Relaxed structures: AuAl with Ga on 6 of 12 Al sites

The cell and atoms relaxed within their starting symmetry. The learned potential PET-MAD chose the sites of any additives.

The crystal (Al6Au12Ga6), relaxed in r2SCAN:
{"group": "P-1", "cell": {"a": 7.145, "b": 7.266, "c": 9.465, "alpha": 111.98, "beta": 100.68, "gamma": 104.35}, "sites": [["Al", "2i", 0.1093, 0.9306, 0.7873], ["Al", "2i", 0.2262, 0.0787, 0.552], ["Al", "2i", 0.3223, 0.5722, 0.5031], ["Au", "2i", 0.009, 0.3073, 0.5166], ["Au", "2i", 0.0278, 0.8183, 0.0181], ["Au", "2i", 0.3076, 0.1913, 0.3216], ["Au", "2i", 0.3091, 0.6854, 0.8074], ["Au", "2i", 0.3492, 0.309, 0.8563], ["Au", "2i", 0.3577, 0.8153, 0.3604], ["Ga", "2i", 0.0087, 0.4242, 0.8342], ["Ga", "2i", 0.3457, 0.4291, 0.1697], ["Ga", "2i", 0.4402, 0.9304, 0.1207]]}
